Relaxed structures: Cmcm TiSi2(010) on I-4 BAsO4(100)

7 cells of TiSi2(010) on 3 of BAsO4(100), with [10-2] along [011]; the film is strained by +4.9% and −1.5% in the plane and −0.5% along its normal. The learned potential PET-MAD placed the film on the substrate, for up to three pairs of terminations. DFT then relaxed up to 6 Å on each side of the interface, with the rest of the substrate held and the rest of the film rigid, and the same atoms of each slab alone.

The interface (27 As, 27 B, 108 O, 56 Si and 28 Ti atoms), relaxed in r2SCAN+rVV10:
246
Lattice="4.4472 6.8046 0 -8.8945 6.8046 0 0 0 48" pbc="T T F"
O -1.49 4.058 7.243
O -5.938 10.863 7.243
O -1.49 10.863 7.243
O -3.524 5.933 7.934
O 0.923 5.933 7.934
O -3.524 12.737 7.934
As -2.167 4.945 8.382
As 2.28 4.945 8.382
As -2.167 11.75 8.382
B -4.31 6.535 8.878
B 0.138 6.535 8.878
B -4.31 13.34 8.878
O -5.6 6.198 9.127
O -1.153 6.198 9.127
O 3.295 6.198 9.127
O -8.195 7.59 9.587
O -3.748 7.59 9.587
O 0.7 7.59 9.587
O -2.9 4.258 9.782
O 1.547 4.258 9.782
O -2.9 11.063 9.782
O -1.248 2.603 10.063
O -5.695 9.407 10.063
O -1.248 9.407 10.063
As -0.03 1.728 10.814
B -2.234 3.441 10.766
B 2.213 3.441 10.766
As -4.477 8.532 10.814
As -0.03 8.532 10.814
B -2.234 10.245 10.766
O -3.239 2.638 11.497
O 1.208 2.638 11.497
O -3.239 9.442 11.497
O -1.5 4.206 11.79
O -5.947 11.011 11.79
O -1.5 11.011 11.79
O -0.732 0.8 12.032
O -5.18 7.605 12.032
O -0.732 7.605 12.032
O -3.455 6.006 12.297
O 0.993 6.006 12.297
O -3.455 12.811 12.297
B 0 0 13.024
As -6.671 5.103 13.024
As -2.224 5.103 13.024
As 2.224 5.103 13.024
B -4.447 6.805 13.024
B 0 6.805 13.024
O -5.439 6.006 13.758
O -0.992 6.006 13.758
O 3.455 6.006 13.758
O -8.161 7.603 14.016
O -3.714 7.603 14.016
O 0.734 7.603 14.016
O -2.957 4.2 14.256
O 1.49 4.201 14.256
O -2.957 11.005 14.256
O -1.232 2.604 14.514
O -5.679 9.409 14.514
O -1.232 9.409 14.514
As 0 1.701 15.248
B -2.224 3.402 15.248
B 2.224 3.402 15.248
As -4.447 8.506 15.248
As 0 8.506 15.248
B -2.224 10.207 15.248
O -3.216 2.604 15.981
O 1.232 2.604 15.981
O -3.216 9.409 15.981
O -1.49 4.2 16.24
O -5.937 11.005 16.24
O -1.49 11.005 16.24
O -0.734 0.798 16.479
O -5.181 7.603 16.479
O -0.734 7.603 16.479
O -3.455 6.006 16.738
O 0.992 6.006 16.738
O -3.455 12.811 16.738
B 0 0 17.471
As -6.671 5.103 17.471
As -2.224 5.103 17.471
As 2.224 5.103 17.471
B -4.447 6.805 17.471
B 0 6.805 17.471
O -5.439 6.006 18.205
O -0.992 6.006 18.205
O 3.455 6.006 18.205
O -8.161 7.603 18.463
O -3.714 7.603 18.463
O 0.734 7.603 18.463
O -2.957 4.2 18.703
O 1.49 4.201 18.703
O -2.957 11.005 18.703
O -1.232 2.604 18.961
O -5.679 9.409 18.961
O -1.232 9.409 18.961
As 0 1.701 19.695
B -2.224 3.402 19.695
B 2.224 3.402 19.695
As -4.447 8.506 19.695
As 0 8.506 19.695
B -2.224 10.207 19.695
O -3.216 2.604 20.429
O 1.232 2.604 20.429
O -3.216 9.409 20.429
O -1.49 4.2 20.687
O -5.937 11.005 20.687
O -1.49 11.005 20.687
O -0.734 0.798 20.927
O -5.181 7.603 20.927
O -0.734 7.603 20.927
O -3.455 6.006 21.185
O 0.992 6.006 21.185
O -3.455 12.811 21.185
As -6.67 5.112 21.907
As -2.225 5.105 21.91
As 2.216 5.086 21.922
B -4.45 6.812 21.921
B -0.005 6.799 21.907
B 4.439 6.791 21.907
O -5.444 6.014 22.641
O -0.995 6.001 22.639
O 3.441 6.001 22.641
O -8.168 7.59 22.909
O -3.719 7.616 22.911
O 0.719 7.609 22.896
O 1.521 4.133 23.126
O -2.946 4.193 23.132
O -2.974 11.045 23.134
O -1.274 9.436 23.288
O -1.281 2.533 23.427
O -5.715 9.282 23.628
As -0.039 8.588 24.033
As -0.013 1.684 24.119
B -2.205 10.274 24.118
B -2.243 3.402 24.152
B 2.186 3.414 24.249
As -4.355 8.483 24.208
O -3.259 2.611 24.847
O 1.133 2.624 24.914
O -3.17 9.462 24.873
O -1.409 11.001 25.047
O -1.565 4.247 25.107
O -6.099 11.056 25.213
O -0.778 7.769 25.334
O -0.596 0.769 25.44
O -4.586 7.321 25.439
O 1.005 6.287 25.637
O -3.392 12.677 25.56
B -8.59 6.792 26.212
B 0.108 7.133 26.22
As -6.343 5.217 26.36
As 2.334 5.364 26.459
As -1.212 4.492 26.763
B -4.459 7.395 26.849
O -1.525 2.957 27.482
O 1.174 4.463 27.507
O -3.73 6.426 27.479
O -8.524 6.994 27.543
O -0.063 7.395 27.528
O -5.126 8.368 27.527
O -2.582 10.812 27.503
Ti -3.612 5.847 29.274
Ti -0.352 7.688 29.315
Ti -5.469 8.682 29.318
Ti -2.382 10.645 29.292
Ti -1.708 2.836 29.358
Ti 1.404 4.729 29.375
Ti -8.658 6.775 29.35
Si -4.258 3.365 29.84
Si -1.103 5.286 29.931
Si -6.137 6.251 29.923
Si 2.151 7.18 29.918
Si -2.914 8.213 29.93
Si -4.923 11.144 29.899
Si 0.85 2.349 29.976
Si -4.541 7.227 31.437
Si -0.751 1.382 31.502
Si -2.672 4.318 31.453
Si 0.522 6.247 31.457
Si -1.358 9.185 31.48
Si -6.459 10.142 31.508
Si -3.29 12.086 31.459
Ti -0.131 3.832 32.067
Ti -5.196 4.807 32.054
Ti 3.064 5.761 32.069
Ti -2.003 6.74 32.062
Ti -7.089 7.7 32.074
Ti 1.158 8.681 32.058
Ti -3.922 9.661 32.061
Si -1.702 2.854 34.013
Si 1.474 4.795 34.018
Si -3.603 5.773 34.014
Si -8.684 6.741 34.021
Si -0.422 7.717 34.013
Si -5.505 8.686 34.016
Si -2.335 10.63 34.014
Si 0.845 2.367 34.076
Si -4.238 3.343 34.071
Si -1.064 5.286 34.082
Si -6.143 6.257 34.08
Si 2.116 7.227 34.078
Si -2.963 8.201 34.071
Si -4.871 11.115 34.08
Ti -0.743 1.396 35.998
Ti -2.649 4.313 35.998
Ti 0.527 6.257 35.998
Ti -4.555 7.229 35.998
Ti -1.379 9.173 35.998
Ti -6.461 10.145 35.998
Ti -3.285 12.089 35.998
Si -0.107 3.826 36.619
Si -5.19 4.798 36.619
Si 3.069 5.77 36.619
Si -2.014 6.742 36.619
Si -7.096 7.714 36.619
Si 1.163 8.687 36.619
Si -3.919 9.659 36.619
Si -1.695 2.853 38.171
Si 1.482 4.797 38.171
Si -3.601 5.769 38.171
Si -8.684 6.742 38.171
Si -0.424 7.714 38.171
Si -5.507 8.686 38.171
Si -2.33 10.63 38.171
Ti 0.847 2.365 38.703
Ti -4.236 3.337 38.703
Ti -1.06 5.281 38.703
Ti -6.142 6.253 38.703
Ti 2.117 7.226 38.703
Ti -2.965 8.198 38.703
Ti -4.871 11.114 38.703
Si -0.741 1.389 40.69
Si -0.116 3.823 40.725
Si -2.647 4.306 40.69
Si -5.198 4.795 40.725
Si 3.061 5.767 40.725
Si 0.53 6.25 40.69
Si -2.022 6.739 40.725
Si -4.553 7.222 40.69
Si -7.104 7.711 40.725
Si 1.155 8.683 40.725
Si -1.376 9.166 40.69
Si -3.928 9.655 40.725
Si -6.459 10.138 40.69
Si -3.282 12.082 40.69

The strained slab of Cmcm TiSi2(010) alone (56 Si and 28 Ti atoms), relaxed in r2SCAN+rVV10:
84
Lattice="4.4472 6.8046 0 -8.8945 6.8046 0 0 0 25.6" pbc="T T F"
Ti -1.687 2.872 7.16
Ti 1.492 4.816 7.16
Ti -3.591 5.788 7.161
Ti -8.675 6.759 7.16
Ti -0.415 7.732 7.16
Ti -5.498 8.704 7.16
Ti -2.321 10.648 7.161
Si 0.855 2.385 7.379
Si -4.227 3.357 7.379
Si -1.05 5.302 7.38
Si -6.133 6.274 7.378
Si 2.126 7.246 7.37
Si -2.956 8.218 7.374
Si -4.862 11.134 7.379
Si -0.734 1.413 9.074
Si -2.639 4.33 9.075
Si 0.539 6.274 9.074
Si -4.544 7.246 9.074
Si -1.368 9.19 9.075
Si -6.45 10.162 9.075
Si -3.274 12.106 9.075
Ti -0.098 3.844 9.737
Ti -5.18 4.816 9.737
Ti 3.08 5.788 9.737
Ti -2.003 6.76 9.737
Ti -7.086 7.732 9.737
Ti 1.173 8.704 9.737
Ti -3.91 9.676 9.737
Si 0.856 2.386 11.737
Si -1.686 2.873 11.677
Si -4.227 3.358 11.737
Si 1.49 4.817 11.677
Si -1.05 5.303 11.737
Si -3.592 5.789 11.677
Si -6.133 6.275 11.737
Si -8.675 6.761 11.677
Si 2.126 7.247 11.737
Si -0.416 7.734 11.677
Si -2.956 8.219 11.737
Si -5.498 8.706 11.677
Si -2.322 10.65 11.677
Si -4.862 11.135 11.737
Ti -0.734 1.415 13.671
Ti -2.64 4.332 13.671
Ti 0.537 6.276 13.671
Ti -4.546 7.248 13.671
Ti -1.369 9.192 13.671
Ti -6.452 10.164 13.671
Ti -3.275 12.108 13.671
Si -0.098 3.845 14.292
Si -5.18 4.817 14.292
Si 3.079 5.789 14.292
Si -2.004 6.761 14.292
Si -7.086 7.734 14.292
Si 1.173 8.706 14.292
Si -3.91 9.678 14.292
Si -1.685 2.872 15.844
Si 1.491 4.817 15.844
Si -3.591 5.789 15.844
Si -8.674 6.761 15.844
Si -0.415 7.733 15.844
Si -5.497 8.705 15.844
Si -2.321 10.649 15.844
Ti 0.856 2.384 16.376
Ti -4.226 3.356 16.376
Ti -1.05 5.301 16.376
Ti -6.132 6.273 16.376
Ti 2.127 7.245 16.376
Ti -2.956 8.217 16.376
Ti -4.862 11.133 16.376
Si -0.731 1.409 18.364
Si -0.106 3.842 18.399
Si -2.637 4.325 18.364
Si -5.189 4.814 18.399
Si 3.071 5.786 18.399
Si 0.539 6.269 18.364
Si -2.012 6.758 18.399
Si -4.543 7.241 18.364
Si -7.095 7.73 18.399
Si 1.165 8.702 18.399
Si -1.367 9.185 18.364
Si -3.918 9.674 18.399
Si -6.449 10.157 18.364
Si -3.272 12.101 18.364
